Relaxed surfaces of ScIrGe (P-62m)

Miller indices refer to the conventional cell with roughly a = 6.7 Å, c = 3.9 Å. A slab's termination, or an adsorbate's site, needn't be the most stable one. Unless it was free, the lattice is the bulk crystal's, which may come from another functional.

A (11-21) slab (15 Ge, 15 Ir and 15 Sc atoms), relaxed in r2SCAN with the first 15 atoms held:
45
Lattice="7.6827 0 0 -0.9207 7.6273 0 0 0 26.2565" pbc="T T F"
Sc 6.015 3.159 11.045
Sc 2.415 6.35 11.045
Ge 3.841 1.444 11.25
Ge 0.974 3.987 11.25
Ge 0 0 12.51
Ir 5.084 5.735 12.488
Sc 3.147 3.55 12.921
Ir 2.382 0.559 13.15
Ir 0.269 2.432 13.15
Sc 5.283 0.919 13.563
Sc 0.279 5.355 13.563
Ge 5.788 3.641 13.769
Ge 2.921 6.183 13.769
Ir 0.269 0.304 15.006
Ge 1.947 2.196 15.028
Ge 3.259 3.676 7.334
Ir 1.624 1.832 7.871
Sc 6 6.767 8.062
Ge 6.828 1.872 8.398
Ir 5.491 3.954 8.397
Ir 3.267 5.925 8.397
Ge 1.04 7.003 8.398
Sc 4.175 1.168 8.519
Sc 0.66 4.285 8.519
Ir 3.049 3.439 9.931
Ge 4.76 5.369 10.17
Sc 1.183 1.335 10.385
Ir 6.036 0.271 10.531
Ir -0.454 6.025 10.531
Sc 4.98 5.617 15.537
Ir 4.34 2.781 15.778
Ir 2.241 4.642 15.778
Sc 7.237 3.083 16.04
Sc 2.193 7.554 16.04
Ge 5.789 0.703 16.21
Ge 0.004 5.831 16.21
Ir 2.119 2.391 17.59
Ge 3.764 4.245 17.935
Ir 6.172 4.676 17.907
Ir 3.902 6.688 17.907
Sc 6.722 7.582 18.105
Sc 4.909 1.813 18.471
Sc 1.212 5.091 18.471
Ge 2.656 0.176 18.764
Ge -0.144 2.658 18.764

A (20-21) slab (30 Ge, 30 Ir and 30 Sc atoms), relaxed in r2SCAN:
90
Lattice="6.6381 0 0 0 19.2753 0 0 0 26.4352" pbc="T T F"
Ir 1.662 17.844 7.92
Ge 3.274 2.931 8.161
Ge 0.029 12.579 8.169
Sc 1.217 15.12 8.237
Ge 0.009 0.413 8.307
Sc 4.666 5.271 8.263
Ge 3.377 9.964 8.386
Sc 3.833 0.173 8.653
Sc 0.572 9.837 8.696
Ge 3.508 16.557 8.75
Ir 5.683 2.701 8.85
Ge 0.07 7.052 8.772
Ir 2.562 7.669 8.914
Ir 2.362 12.251 8.86
Ir 5.803 17.34 8.932
Sc 1.245 4.561 9.027
Sc 4.577 14.068 9.059
Ir 1.688 1.614 9.729
Ir 5.02 11.206 9.713
Sc 4.698 8.23 10.428
Ge 3.296 5.795 10.482
Ge 6.59 15.444 10.539
Sc 1.382 17.879 10.474
Ir 5.852 0.529 10.797
Ir 5.824 5.452 10.829
Ir 2.524 10.205 10.824
Ir 2.525 15.102 10.816
Sc 3.897 3.11 10.9
Sc 0.595 12.761 10.928
Ge 0.053 2.955 11.052
Ge 3.376 12.601 11.066
Ge 3.332 0.425 11.329
Sc 1.341 7.614 11.252
Ge 0.001 10.068 11.337
Sc 4.68 17.266 11.336
Ir 1.632 4.694 12.047
Ir 4.949 14.324 12.077
Ge 3.327 8.872 12.815
Sc 1.474 1.612 12.92
Sc 4.801 11.256 12.927
Ge 0.017 18.532 12.851
Ir 5.814 3.846 13.176
Sc 3.863 6.199 13.196
Ge 6.595 6.214 13.214
Ir 5.803 8.57 13.236
Ir 2.484 13.485 13.199
Ge 3.276 15.841 13.221
Sc 0.543 15.855 13.239
Ir 2.495 18.209 13.259
Sc 4.793 1.167 13.515
Sc 1.482 10.798 13.508
Ge 3.336 3.523 13.584
Ge 0.008 13.183 13.621
Ir 1.63 7.731 14.359
Ir 4.951 17.361 14.388
Ge 0.013 2.354 15.106
Sc 1.361 4.788 15.099
Ge 3.32 11.987 15.098
Sc 4.66 14.441 15.183
Ge 0.057 9.454 15.369
Ge 3.372 19.1 15.383
Sc 3.914 9.293 15.507
Sc 0.578 18.944 15.535
Ir 2.533 2.251 15.638
Ir 5.844 6.953 15.619
Ir 5.843 11.85 15.611
Ir 2.505 16.602 15.606
Ge 3.271 6.611 15.896
Sc 4.701 4.176 15.962
Sc 1.379 13.825 16.007
Ge 6.615 16.26 15.953
Ir 5.007 1.166 16.707
Ir 1.701 10.849 16.722
Sc 1.258 7.987 17.376
Sc 4.564 17.493 17.409
Ir 2.484 4.715 17.503
Ir 5.881 14.386 17.521
Ir 2.363 0.079 17.585
Ir 5.681 9.804 17.575
Ge 0.189 5.498 17.686
Sc 3.891 12.218 17.739
Ge 3.389 15.003 17.664
Sc 0.514 2.606 17.782
Ge 0.058 12.091 18.049
Ge 3.328 2.367 18.128
Sc 4.536 6.934 18.199
Sc 1.347 16.783 18.172
Ge 3.348 9.475 18.266
Ge 6.593 19.124 18.274
Ir 4.981 4.211 18.515

A (10-11) slab (12 Ge, 12 Ir and 12 Sc atoms), relaxed in r2SCAN with the first 14 atoms held:
36
Lattice="6.6381 0 0 3.3191 6.9287 0 0 0 27.4742" pbc="T T F"
Ir 9.142 6.837 11.447
Ge 6.638 6.418 11.729
Sc 3.861 2.159 12.264
Ge 6.638 2.159 12.264
Ge 3.319 4.828 12.798
Ir 5.823 4.41 13.08
Sc 1.389 0.163 13.606
Ir 1.63 3.238 13.868
Sc 8.027 6.314 14.13
Ir 5.823 2.067 14.656
Ge 3.319 1.649 14.938
Sc 3.861 4.318 15.473
Ge 6.638 4.318 15.473
Ge 6.638 0.059 16.007
Sc 1.422 1.99 7.976
Ir 4.973 6.034 8.002
Ge 6.502 4.179 8.256
Ir 2.314 4.654 8.497
Ge 6.35 0.072 8.944
Sc 7.055 6.892 9.112
Ge 3.46 2.677 9.49
Ir 5.871 2.31 9.856
Sc 4.645 5.047 10.407
Ir 1.636 1.083 10.622
Sc 8.036 4.113 10.841
Ir 5.84 6.558 16.367
Sc 1.392 2.342 16.802
Ir 8.304 5.364 17.116
Sc 4.647 1.427 17.306
Ir 5.864 4.164 17.865
Ge 3.462 3.772 18.308
Sc 3.927 6.435 18.542
Ge 6.715 6.377 18.855
Ir 2.344 1.657 19.08
Ge 6.473 2.028 19.201
Sc 7.94 4.134 19.725

A (0001) slab (9 Ge, 9 Ir and 9 Sc atoms), relaxed in r2SCAN with the first 9 atoms held:
27
Lattice="6.6381 0 0 -3.3191 5.7488 0 0 0 24.5692" pbc="T T F"
Ir 1.63 0 11.318
Ir -0.815 1.412 11.318
Ge 3.319 1.916 11.318
Ge 0 3.833 11.318
Ir 2.504 4.337 11.318
Ge 0 0 13.252
Sc 3.861 0 13.252
Sc 1.389 2.405 13.252
Sc -1.93 3.344 13.252
Ge 3.319 1.916 7.132
Ge 0 3.833 7.132
Ir 1.841 0 7.701
Ir -0.92 1.594 7.701
Ir 2.399 4.155 7.701
Ge 0 0 9.354
Sc 3.832 0 9.351
Sc 1.403 2.43 9.351
Sc -1.916 3.319 9.351
Ge 3.319 1.916 15.125
Ge 0 3.833 15.125
Ir 1.616 0 15.304
Ir -0.808 1.4 15.304
Ir 2.511 4.349 15.304
Sc 3.922 0 16.949
Sc 1.358 2.352 16.949
Sc -1.961 3.397 16.949
Ge 0 0 17.368
